Relaxed structures: P6/mmm AlB2(0001) on Fm-3m ScS(100)

14 cells of AlB2(0001) on 8 of ScS(100), with [1-100] along [001]; the film is strained by +0.6% and −0.5% in the plane and +0.3% along its normal. The learned potential PET-MAD placed the film on the substrate, for up to three pairs of terminations. DFT then relaxed up to 6 Å on each side of the interface, with the rest of the substrate held and the rest of the film rigid, and the same atoms of each slab alone.

The interface (56 Al, 112 B, 40 S and 40 Sc atoms), relaxed in r2SCAN+rVV10:
248
Lattice="3.6805 3.6805 0 -14.7218 14.7218 0 0 0 38.4" pbc="T T F"
S -1.84 5.516 6.781
S 1.84 5.516 6.781
S -5.521 9.196 6.781
S -1.84 9.196 6.781
S -9.201 12.876 6.781
S -5.521 12.876 6.781
S -12.882 16.557 6.781
S -9.201 16.557 6.781
Sc 0 3.675 7.086
Sc -3.681 7.355 7.086
Sc 0 7.355 7.086
Sc -7.361 11.036 7.086
Sc -3.681 11.036 7.086
Sc -11.042 14.716 7.086
Sc -7.361 14.716 7.086
Sc -11.042 18.397 7.086
S -0.001 3.676 9.548
Sc -1.839 5.517 9.466
Sc 1.841 5.517 9.466
S -3.682 7.356 9.548
S -0.001 7.356 9.548
Sc -5.52 9.197 9.466
Sc -1.839 9.197 9.466
S -7.362 11.037 9.548
S -3.682 11.037 9.548
Sc -9.2 12.878 9.466
Sc -5.52 12.878 9.466
S -11.043 14.717 9.548
S -7.362 14.717 9.548
Sc -12.881 16.558 9.466
Sc -9.2 16.558 9.466
S -11.043 18.398 9.548
Sc 0 0 12.092
S -1.84 1.84 12.092
S 1.84 1.84 12.092
Sc -3.681 3.681 12.092
Sc 0 3.68 12.092
S -5.521 5.521 12.092
S -1.84 5.521 12.092
Sc -7.361 7.361 12.092
Sc -3.68 7.361 12.092
S -9.201 9.201 12.092
S -5.521 9.201 12.092
Sc -11.041 11.041 12.092
Sc -7.361 11.041 12.092
S -12.882 12.882 12.092
S -9.201 12.882 12.092
Sc -11.041 14.722 12.092
Sc 1.839 1.84 14.733
S -0.001 3.68 14.717
S 3.678 3.681 14.722
Sc -1.84 5.519 14.699
Sc 1.838 5.521 14.716
S -3.682 7.361 14.727
S -0.001 7.36 14.712
Sc -5.524 9.203 14.7
Sc -1.842 9.201 14.743
S -7.362 11.041 14.717
S -3.682 11.042 14.712
Sc -9.202 12.881 14.734
Sc -5.521 12.88 14.715
S -11.043 14.722 14.71
S -7.361 14.721 14.723
Sc -9.202 16.562 14.691
S -1.858 5.534 17.236
S -5.509 9.184 17.237
S -9.204 16.56 17.22
S 1.815 1.86 17.268
S 1.865 5.491 17.259
S -1.844 9.2 17.268
S -9.184 12.859 17.268
S -5.553 12.909 17.258
Sc -3.682 7.358 17.982
Sc -7.42 14.776 18.034
Sc -10.988 18.343 18.039
Sc -0.086 3.76 18.137
Sc -7.282 10.957 18.143
Sc 0.074 7.28 18.247
Sc -3.766 11.12 18.244
Sc -11.048 14.722 18.274
B 0.326 0.882 20.236
B -0.091 2.539 20.221
B -1.762 2.997 20.16
B 2.79 3.347 20.236
B 1.133 3.764 20.222
B -2.201 4.64 20.19
B -3.864 5.097 20.191
B 0.675 5.435 20.16
B -0.968 5.873 20.19
B -4.3 6.759 20.235
B -5.961 7.192 20.193
B -1.424 7.536 20.191
B -3.086 7.972 20.235
B -6.418 8.857 20.189
B -8.061 9.295 20.161
B -3.521 9.633 20.193
B -5.185 10.09 20.189
B -8.518 10.966 20.22
B -10.175 11.383 20.236
B -5.622 11.733 20.161
B -7.293 12.191 20.221
B -10.627 13.049 20.161
B -12.278 13.502 20.206
B -7.71 13.848 20.236
B -9.377 14.299 20.161
B -12.729 15.152 20.16
B -9.829 15.95 20.206
B -11.48 16.402 20.16
Al -1.852 9.205 21.65
Al 1.574 2.098 21.655
Al -0.539 4.211 21.678
Al 2.342 5.01 21.663
Al -2.635 6.307 21.67
Al 0.251 7.101 21.678
Al -4.75 8.422 21.67
Al -6.847 10.519 21.678
Al -3.956 11.308 21.678
Al -8.959 12.631 21.655
Al -6.047 13.4 21.664
Al -11.054 14.726 21.675
Al -8.164 15.516 21.675
Al -10.263 17.616 21.675
B 0.339 0.878 23.389
B -0.101 2.545 23.391
B -1.767 2.981 23.39
B 2.791 3.33 23.389
B 1.125 3.771 23.391
B -2.205 4.646 23.388
B -3.871 5.082 23.393
B 0.688 5.436 23.39
B -0.978 5.874 23.388
B -4.309 6.748 23.387
B -5.974 7.186 23.393
B -1.413 7.54 23.393
B -3.079 7.977 23.387
B -6.41 8.852 23.388
B -8.075 9.29 23.39
B -3.516 9.643 23.393
B -5.183 10.079 23.388
B -8.512 10.955 23.391
B -10.178 11.396 23.389
B -5.62 11.744 23.39
B -7.286 12.181 23.391
B -10.615 13.061 23.392
B -12.281 13.497 23.387
B -7.726 13.847 23.389
B -9.392 14.284 23.392
B -12.717 15.163 23.392
B -9.828 15.951 23.387
B -11.494 16.386 23.392
Al 1.563 2.104 24.997
Al -0.54 4.208 24.997
Al 2.352 4.996 24.997
Al -2.643 6.311 24.997
Al 0.249 7.099 24.997
Al -4.746 8.414 24.997
Al -1.854 9.203 24.997
Al -6.849 10.517 24.997
Al -3.957 11.306 24.997
Al -8.952 12.62 24.997
Al -6.061 13.409 24.997
Al -11.055 14.723 24.997
Al -8.164 15.512 24.997
Al -10.267 17.615 24.997
B 0.335 0.877 26.634
B -0.1 2.543 26.635
B -1.768 2.981 26.634
B 2.792 3.332 26.635
B 1.124 3.769 26.634
B -2.203 4.646 26.635
B -3.871 5.084 26.634
B 0.689 5.435 26.635
B -0.98 5.872 26.634
B -4.306 6.749 26.635
B -5.974 7.187 26.634
B -1.414 7.538 26.635
B -3.083 7.975 26.634
B -6.409 8.852 26.635
B -8.078 9.29 26.634
B -3.517 9.641 26.635
B -5.186 10.079 26.634
B -8.512 10.955 26.635
B -10.181 11.393 26.634
B -5.621 11.744 26.635
B -7.289 12.182 26.634
B -10.616 13.058 26.635
B -12.284 13.496 26.634
B -7.724 13.847 26.635
B -9.392 14.285 26.634
B -12.719 15.162 26.635
B -9.827 15.95 26.635
B -11.495 16.388 26.634
Al 1.563 2.108 28.26
Al -0.54 4.211 28.26
Al 2.351 5 28.26
Al -2.644 6.314 28.26
Al 0.248 7.103 28.26
Al -4.747 8.418 28.26
Al -1.855 9.206 28.26
Al -6.85 10.521 28.26
Al -3.958 11.309 28.26
Al -8.953 12.624 28.26
Al -6.061 13.412 28.26
Al -11.056 14.727 28.26
Al -8.164 15.516 28.26
Al -10.267 17.619 28.26
B 0.343 0.88 29.852
B -0.093 2.546 29.853
B -1.76 2.983 29.852
B 2.799 3.335 29.853
B 1.132 3.772 29.852
B -2.196 4.649 29.853
B -3.863 5.087 29.852
B 0.696 5.438 29.853
B -0.971 5.875 29.852
B -4.299 6.752 29.853
B -5.966 7.19 29.852
B -1.407 7.541 29.853
B -3.075 7.978 29.852
B -6.402 8.855 29.853
B -8.07 9.293 29.852
B -3.51 9.644 29.853
B -5.178 10.081 29.852
B -8.505 10.959 29.853
B -10.173 11.396 29.852
B -5.613 11.747 29.853
B -7.281 12.185 29.852
B -10.608 13.062 29.853
B -12.276 13.499 29.852
B -7.716 13.85 29.853
B -9.384 14.288 29.852
B -12.711 15.165 29.853
B -9.82 15.954 29.853
B -11.487 16.391 29.852
Al -1.319 1.322 31.633
Al 1.573 2.111 31.633
Al -3.422 3.425 31.633
Al -0.53 4.214 31.633
Al -5.525 5.528 31.633
Al -2.633 6.317 31.633
Al -7.628 7.631 31.633
Al -4.736 8.42 31.633
Al -9.731 9.734 31.633
Al -6.839 10.523 31.633
Al -11.834 11.838 31.633
Al -8.943 12.626 31.633
Al -13.937 13.941 31.633
Al -11.046 14.729 31.633

The strained slab of P6/mmm AlB2(0001) alone (56 Al and 112 B atoms), relaxed in r2SCAN+rVV10:
168
Lattice="3.6805 3.6805 0 -14.7218 14.7218 0 0 0 25.6" pbc="T T F"
B 0.335 0.882 7.072
B -0.102 2.548 7.073
B -1.768 2.984 7.072
B 2.79 3.337 7.073
B 1.124 3.773 7.072
B -2.205 4.651 7.073
B -3.871 5.088 7.072
B 0.687 5.439 7.073
B -0.98 5.877 7.072
B -4.308 6.754 7.073
B -5.974 7.191 7.072
B -1.416 7.543 7.073
B -3.082 7.98 7.072
B -6.411 8.858 7.073
B -8.078 9.294 7.072
B -3.519 9.646 7.072
B -5.186 10.082 7.072
B -8.514 10.96 7.073
B -10.181 11.397 7.072
B -5.623 11.749 7.073
B -7.289 12.186 7.072
B -10.617 13.063 7.073
B -12.283 13.501 7.072
B -7.726 13.852 7.073
B -9.392 14.29 7.072
B -12.72 15.167 7.072
B -9.828 15.956 7.072
B -11.495 16.392 7.072
Al 1.562 2.109 8.53
Al -0.541 4.212 8.53
Al 2.35 5 8.53
Al -2.644 6.315 8.53
Al 0.247 7.103 8.53
Al -4.747 8.418 8.53
Al -1.855 9.207 8.53
Al -6.851 10.521 8.53
Al -3.959 11.31 8.53
Al -8.954 12.624 8.53
Al -6.062 13.413 8.53
Al -11.057 14.727 8.53
Al -8.165 15.516 8.53
Al -10.268 17.619 8.53
B 0.328 0.873 10.31
B -0.109 2.539 10.31
B -1.775 2.976 10.31
B 2.784 3.328 10.31
B 1.117 3.764 10.31
B -2.212 4.642 10.31
B -3.878 5.079 10.31
B 0.68 5.431 10.31
B -0.986 5.868 10.31
B -4.314 6.746 10.31
B -5.981 7.182 10.31
B -1.423 7.534 10.31
B -3.089 7.971 10.31
B -6.418 8.848 10.31
B -8.084 9.285 10.31
B -3.526 9.637 10.31
B -5.193 10.074 10.31
B -8.521 10.952 10.31
B -10.187 11.389 10.31
B -5.629 11.74 10.31
B -7.296 12.177 10.31
B -10.624 13.055 10.31
B -12.291 13.492 10.31
B -7.732 13.844 10.31
B -9.399 14.28 10.31
B -12.727 15.158 10.31
B -9.835 15.947 10.31
B -11.502 16.383 10.31
Al 1.554 2.099 11.907
Al -0.549 4.202 11.907
Al 2.342 4.991 11.907
Al -2.652 6.305 11.907
Al 0.239 7.094 11.907
Al -4.756 8.408 11.907
Al -1.864 9.197 11.907
Al -6.859 10.511 11.907
Al -3.967 11.3 11.907
Al -8.962 12.614 11.907
Al -6.07 13.403 11.907
Al -11.065 14.717 11.907
Al -8.173 15.506 11.907
Al -10.276 17.609 11.907
B 0.325 0.872 13.544
B -0.109 2.537 13.545
B -1.778 2.975 13.544
B 2.782 3.326 13.545
B 1.114 3.763 13.544
B -2.212 4.64 13.545
B -3.881 5.078 13.544
B 0.679 5.429 13.545
B -0.989 5.867 13.544
B -4.316 6.744 13.545
B -5.984 7.181 13.544
B -1.424 7.532 13.545
B -3.092 7.97 13.544
B -6.419 8.847 13.545
B -8.087 9.284 13.544
B -3.527 9.635 13.545
B -5.195 10.073 13.544
B -8.522 10.95 13.545
B -10.19 11.387 13.544
B -5.63 11.738 13.545
B -7.298 12.176 13.544
B -10.625 13.053 13.545
B -12.293 13.49 13.544
B -7.733 13.841 13.545
B -9.402 14.279 13.544
B -12.728 15.156 13.545
B -9.836 15.945 13.545
B -11.505 16.382 13.544
Al 1.553 2.103 15.17
Al -0.55 4.206 15.17
Al 2.342 4.994 15.17
Al -2.653 6.309 15.17
Al 0.239 7.098 15.17
Al -4.756 8.412 15.17
Al -1.864 9.201 15.17
Al -6.859 10.515 15.17
Al -3.967 11.304 15.17
Al -8.962 12.618 15.17
Al -6.071 13.407 15.17
Al -11.066 14.721 15.17
Al -8.174 15.51 15.17
Al -10.277 17.613 15.17
B 0.333 0.875 16.763
B -0.102 2.54 16.763
B -1.77 2.978 16.763
B 2.79 3.329 16.763
B 1.122 3.766 16.763
B -2.205 4.644 16.763
B -3.873 5.081 16.763
B 0.686 5.432 16.763
B -0.981 5.87 16.763
B -4.309 6.747 16.763
B -5.976 7.184 16.763
B -1.417 7.535 16.763
B -3.084 7.973 16.763
B -6.412 8.85 16.763
B -8.079 9.287 16.763
B -3.52 9.638 16.763
B -5.187 10.076 16.763
B -8.515 10.953 16.763
B -10.182 11.39 16.763
B -5.623 11.742 16.763
B -7.29 12.179 16.763
B -10.618 13.056 16.763
B -12.285 13.493 16.763
B -7.726 13.845 16.763
B -9.393 14.282 16.763
B -12.721 15.159 16.763
B -9.829 15.948 16.763
B -11.497 16.385 16.763
Al 1.563 2.105 18.543
Al -0.54 4.208 18.543
Al 2.352 4.997 18.543
Al -2.643 6.311 18.543
Al 0.249 7.1 18.543
Al -4.746 8.414 18.543
Al -1.854 9.203 18.543
Al -6.849 10.518 18.543
Al -3.957 11.306 18.543
Al -8.952 12.621 18.543
Al -6.06 13.409 18.543
Al -11.055 14.724 18.543
Al -8.163 15.512 18.543
Al -10.267 17.616 18.543

The interface (56 Al, 112 B, 40 S and 40 Sc atoms), relaxed in r2SCAN+rVV10:
248
Lattice="3.6805 3.6805 0 -14.7218 14.7218 0 0 0 38.4" pbc="T T F"
S -1.84 5.516 6.845
S 1.84 5.516 6.845
S -5.521 9.196 6.845
S -1.84 9.196 6.845
S -9.201 12.876 6.845
S -5.521 12.876 6.845
S -12.882 16.557 6.845
S -9.201 16.557 6.845
Sc 0 3.675 7.151
Sc -3.681 7.355 7.151
Sc 0 7.355 7.151
Sc -7.361 11.036 7.151
Sc -3.681 11.036 7.151
Sc -11.042 14.716 7.151
Sc -7.361 14.716 7.151
Sc -11.042 18.397 7.151
Sc -1.839 5.517 9.53
Sc 1.841 5.517 9.53
Sc -5.52 9.197 9.53
Sc -1.839 9.197 9.53
Sc -9.2 12.878 9.53
Sc -5.52 12.878 9.53
Sc -12.881 16.558 9.53
Sc -9.2 16.558 9.53
S -0.001 3.676 9.613
S -3.682 7.356 9.613
S -0.001 7.356 9.613
S -7.362 11.037 9.613
S -3.682 11.037 9.613
S -11.043 14.717 9.613
S -7.362 14.717 9.613
S -11.043 18.398 9.613
Sc 0 0 12.156
S -1.84 1.84 12.156
S 1.84 1.84 12.156
Sc -3.681 3.681 12.156
Sc 0 3.68 12.156
S -5.521 5.521 12.156
S -1.84 5.521 12.156
Sc -7.361 7.361 12.156
Sc -3.68 7.361 12.156
S -9.201 9.201 12.156
S -5.521 9.201 12.156
Sc -11.041 11.041 12.156
Sc -7.361 11.041 12.156
S -12.882 12.882 12.156
S -9.201 12.882 12.156
Sc -11.041 14.722 12.156
Sc -1.837 1.843 14.738
Sc 1.839 1.839 14.738
Sc -1.841 5.52 14.736
Sc -5.518 9.205 14.738
Sc -1.841 9.2 14.736
Sc -12.879 12.885 14.736
Sc -9.198 12.885 14.736
Sc -5.522 12.881 14.738
S 0.003 3.683 14.799
S 3.679 3.68 14.799
S -7.358 7.364 14.799
S -3.682 7.36 14.801
S -0.001 7.36 14.801
S -11.038 11.044 14.801
S -7.362 11.041 14.799
S -11.039 14.725 14.801
S 1.814 1.816 17.257
S -1.809 1.87 17.257
S -1.852 5.506 17.257
S -5.491 9.232 17.257
S -1.855 9.19 17.258
S -12.866 12.901 17.257
S -9.182 12.898 17.258
S -5.545 12.856 17.257
Sc 0.044 3.733 17.839
Sc -3.696 7.334 17.831
Sc -0.027 7.346 17.831
Sc -7.309 7.406 17.839
Sc -7.409 11.002 17.839
Sc -11.021 11.073 17.832
Sc -11.01 14.743 17.831
Sc -11.081 18.355 17.839
Al 1.843 3.686 20.318
Al -3.202 5.027 20.331
Al -0.225 5.768 20.322
Al -5.276 7.139 20.321
Al -2.336 7.842 20.331
Al -7.358 9.207 20.319
Al -9.44 11.275 20.321
Al -11.514 13.385 20.332
Al -8.7 14.252 20.332
Al -10.811 16.325 20.321
Al -1.045 2.934 20.357
Al -4.43 10 20.357
Al -6.607 12.095 20.355
Al -13.671 15.479 20.356
B -1.488 4.56 22.045
B -4.814 5.441 22.028
B 1.405 5.351 22.019
B -1.923 6.23 22.028
B -5.694 8.769 22.019
B -9.023 9.646 22.02
B -2.804 9.556 22.046
B -8.231 12.538 22.046
B -9.901 12.974 22.028
B -13.228 13.855 22.046
B -9.112 15.865 22.028
B -12.44 16.744 22.02
B -0.606 1.235 22.059
B 0.612 2.458 22.059
B -2.713 3.34 22.064
B 0.178 4.123 22.069
B -3.591 6.668 22.065
B -6.921 7.542 22.069
B -0.696 7.454 22.066
B -4.024 8.332 22.064
B -6.129 10.439 22.059
B -7.794 10.872 22.068
B -11.125 11.746 22.066
B -4.906 11.657 22.059
B -7.011 13.763 22.064
B -10.339 14.642 22.066
B -12.003 15.074 22.064
B -11.214 17.972 22.068
Al -1.048 2.901 23.668
Al 1.843 3.688 23.661
Al -3.154 5.002 23.663
Al -0.259 5.792 23.661
Al -5.254 7.106 23.661
Al -2.364 7.891 23.663
Al -7.358 9.208 23.662
Al -4.464 9.998 23.668
Al -9.462 11.31 23.661
Al -6.572 12.099 23.668
Al -11.562 13.415 23.664
Al -8.672 14.205 23.664
Al -13.668 15.515 23.668
Al -10.777 16.305 23.661
B -0.61 1.235 25.308
B 0.614 2.461 25.307
B -2.713 3.338 25.308
B 0.179 4.127 25.308
B -1.49 4.564 25.307
B -4.816 5.441 25.308
B 1.402 5.353 25.307
B -1.924 6.23 25.308
B -3.593 6.667 25.307
B -6.919 7.544 25.308
B -0.701 7.456 25.307
B -4.027 8.333 25.308
B -5.696 8.77 25.307
B -9.022 9.647 25.308
B -2.804 9.559 25.307
B -6.131 10.436 25.308
B -7.799 10.873 25.307
B -4.907 11.662 25.307
B -11.126 11.75 25.308
B -8.234 12.539 25.308
B -9.902 12.976 25.307
B -7.01 13.765 25.307
B -13.229 13.853 25.308
B -10.337 14.642 25.308
B -12.005 15.08 25.307
B -9.113 15.868 25.307
B -12.44 16.745 25.308
B -11.216 17.971 25.307
Al -1.05 2.899 26.944
Al 1.842 3.688 26.944
Al -3.153 5.003 26.944
Al -0.261 5.791 26.944
Al -5.256 7.106 26.944
Al -2.364 7.894 26.944
Al -7.359 9.209 26.944
Al -4.467 9.997 26.944
Al -9.462 11.312 26.944
Al -6.571 12.101 26.944
Al -11.566 13.415 26.944
Al -8.674 14.204 26.944
Al -13.669 15.518 26.944
Al -10.777 16.307 26.944
B -0.601 1.235 28.543
B 0.623 2.461 28.543
B -2.704 3.338 28.543
B 0.188 4.127 28.543
B -1.48 4.564 28.543
B -4.807 5.441 28.543
B 1.411 5.353 28.543
B -1.915 6.23 28.543
B -3.583 6.667 28.543
B -6.91 7.545 28.543
B -0.692 7.456 28.543
B -4.019 8.333 28.543
B -5.687 8.771 28.543
B -9.014 9.648 28.543
B -2.795 9.559 28.543
B -6.122 10.436 28.543
B -7.79 10.874 28.543
B -4.898 11.662 28.543
B -11.117 11.751 28.543
B -8.225 12.539 28.543
B -9.893 12.977 28.543
B -7.001 13.765 28.543
B -13.22 13.854 28.543
B -10.328 14.643 28.543
B -11.996 15.08 28.543
B -9.104 15.868 28.543
B -12.431 16.746 28.543
B -11.207 17.972 28.543
Al -1.036 2.909 30.288
Al 1.856 3.698 30.288
Al -3.139 5.012 30.288
Al -0.247 5.801 30.288
Al -5.242 7.115 30.288
Al -2.35 7.904 30.288
Al -7.345 9.219 30.288
Al -4.454 10.007 30.288
Al -9.448 11.322 30.288
Al -6.557 12.11 30.288
Al -11.552 13.425 30.288
Al -8.66 14.213 30.288
Al -13.655 15.528 30.288
Al -10.763 16.317 30.288
B -0.595 1.245 31.792
B 0.631 2.472 31.794
B -2.699 3.348 31.792
B 0.193 4.137 31.792
B -1.472 4.575 31.794
B 1.42 5.364 31.794
B -4.802 5.451 31.792
B -1.91 6.24 31.792
B -3.575 6.678 31.794
B -0.683 7.467 31.794
B -6.905 7.554 31.792
B -4.013 8.343 31.792
B -5.678 8.781 31.794
B -2.786 9.57 31.794
B -9.008 9.657 31.792
B -6.116 10.446 31.792
B -7.781 10.884 31.794
B -4.889 11.673 31.794
B -11.111 11.761 31.792
B -8.219 12.549 31.792
B -9.884 12.988 31.794
B -6.992 13.776 31.794
B -13.214 13.864 31.792
B -10.322 14.652 31.792
B -11.988 15.091 31.794
B -9.096 15.879 31.794
B -12.425 16.755 31.792
B -11.199 17.983 31.794

The strained slab of P6/mmm AlB2(0001) alone (56 Al and 112 B atoms), relaxed in r2SCAN+rVV10:
168
Lattice="3.6805 3.6805 0 -14.7218 14.7218 0 0 0 25.6" pbc="T T F"
Al -1.044 2.899 7.045
Al 1.847 3.687 7.045
Al -3.148 5.002 7.045
Al -0.256 5.79 7.045
Al -5.251 7.105 7.045
Al -2.359 7.894 7.045
Al -7.354 9.208 7.045
Al -4.462 9.997 7.045
Al -9.457 11.311 7.045
Al -6.565 12.1 7.045
Al -11.56 13.414 7.045
Al -8.668 14.203 7.045
Al -13.663 15.517 7.045
Al -10.771 16.306 7.045
B -0.608 1.231 8.815
B 0.619 2.459 8.814
B -2.712 3.333 8.815
B 0.18 4.123 8.815
B -1.485 4.561 8.814
B 1.408 5.35 8.814
B -4.815 5.438 8.815
B -1.923 6.226 8.815
B -3.587 6.664 8.814
B -6.918 7.54 8.815
B -0.696 7.454 8.814
B -4.027 8.329 8.815
B -5.691 8.768 8.814
B -9.021 9.643 8.815
B -2.799 9.556 8.814
B -6.129 10.432 8.815
B -7.794 10.871 8.814
B -11.124 11.746 8.815
B -4.902 11.659 8.814
B -8.233 12.535 8.815
B -9.897 12.974 8.814
B -13.228 13.85 8.815
B -7.005 13.762 8.814
B -10.335 14.639 8.815
B -12 15.076 8.814
B -9.108 15.866 8.814
B -12.439 16.741 8.815
B -11.212 17.969 8.814
Al -1.05 2.896 10.418
Al 1.842 3.684 10.418
Al -3.153 4.999 10.418
Al -0.261 5.788 10.418
Al -5.256 7.102 10.418
Al -2.364 7.891 10.418
Al -7.359 9.205 10.418
Al -4.468 9.994 10.418
Al -9.463 11.308 10.418
Al -6.571 12.097 10.418
Al -11.566 13.411 10.418
Al -8.674 14.2 10.418
Al -13.669 15.514 10.418
Al -10.777 16.303 10.418
B -0.612 1.229 12.057
B 0.612 2.455 12.057
B -2.715 3.332 12.057
B 0.177 4.121 12.057
B -1.491 4.558 12.057
B 1.401 5.347 12.057
B -4.818 5.435 12.057
B -1.926 6.224 12.057
B -3.594 6.662 12.057
B -6.921 7.538 12.057
B -0.703 7.45 12.057
B -4.029 8.327 12.057
B -5.697 8.765 12.057
B -9.024 9.641 12.057
B -2.806 9.553 12.057
B -6.132 10.43 12.057
B -7.801 10.868 12.057
B -11.127 11.745 12.057
B -4.909 11.656 12.057
B -8.235 12.533 12.057
B -9.904 12.971 12.057
B -13.23 13.848 12.057
B -7.012 13.759 12.057
B -10.338 14.637 12.057
B -12.007 15.074 12.057
B -9.115 15.863 12.057
B -12.442 16.74 12.057
B -11.218 17.966 12.057
Al -1.052 2.894 13.693
Al 1.84 3.683 13.693
Al -3.155 4.997 13.693
Al -0.263 5.786 13.693
Al -5.258 7.1 13.693
Al -2.366 7.889 13.693
Al -7.361 9.203 13.693
Al -4.469 9.992 13.693
Al -9.464 11.306 13.693
Al -6.572 12.095 13.693
Al -11.567 13.409 13.693
Al -8.675 14.198 13.693
Al -13.67 15.512 13.693
Al -10.778 16.301 13.693
B -0.603 1.23 15.293
B 0.621 2.455 15.293
B -2.706 3.333 15.293
B 0.186 4.121 15.293
B -1.482 4.559 15.293
B 1.41 5.347 15.293
B -4.809 5.436 15.293
B -1.917 6.224 15.293
B -3.585 6.662 15.293
B -6.912 7.539 15.293
B -0.693 7.45 15.293
B -4.02 8.328 15.293
B -5.688 8.765 15.293
B -9.015 9.642 15.293
B -2.796 9.554 15.293
B -6.123 10.431 15.293
B -7.791 10.868 15.293
B -11.118 11.745 15.293
B -4.9 11.657 15.293
B -8.226 12.534 15.293
B -9.895 12.971 15.293
B -13.221 13.848 15.293
B -7.003 13.76 15.293
B -10.33 14.637 15.293
B -11.998 15.074 15.293
B -9.106 15.863 15.293
B -12.433 16.74 15.293
B -11.209 17.966 15.293
Al -1.038 2.904 17.038
Al 1.854 3.692 17.038
Al -3.141 5.007 17.038
Al -0.249 5.795 17.038
Al -5.244 7.11 17.038
Al -2.352 7.898 17.038
Al -7.347 9.213 17.038
Al -4.455 10.002 17.038
Al -9.45 11.316 17.038
Al -6.558 12.105 17.038
Al -11.553 13.419 17.038
Al -8.662 14.208 17.038
Al -13.656 15.522 17.038
Al -10.765 16.311 17.038
B -0.597 1.239 18.542
B 0.63 2.466 18.544
B -2.7 3.342 18.542
B 0.192 4.131 18.542
B -1.474 4.569 18.544
B -4.803 5.446 18.542
B 1.418 5.358 18.544
B -1.911 6.234 18.542
B -3.577 6.673 18.544
B -6.906 7.549 18.542
B -0.685 7.461 18.544
B -4.015 8.337 18.542
B -5.68 8.776 18.544
B -2.788 9.564 18.544
B -9.009 9.652 18.542
B -6.118 10.441 18.542
B -7.783 10.879 18.544
B -4.891 11.668 18.544
B -11.113 11.755 18.542
B -8.221 12.544 18.542
B -9.886 12.982 18.544
B -6.994 13.771 18.544
B -13.216 13.858 18.542
B -10.324 14.647 18.542
B -11.989 15.085 18.544
B -9.097 15.874 18.544
B -12.427 16.75 18.542
B -11.2 17.977 18.544
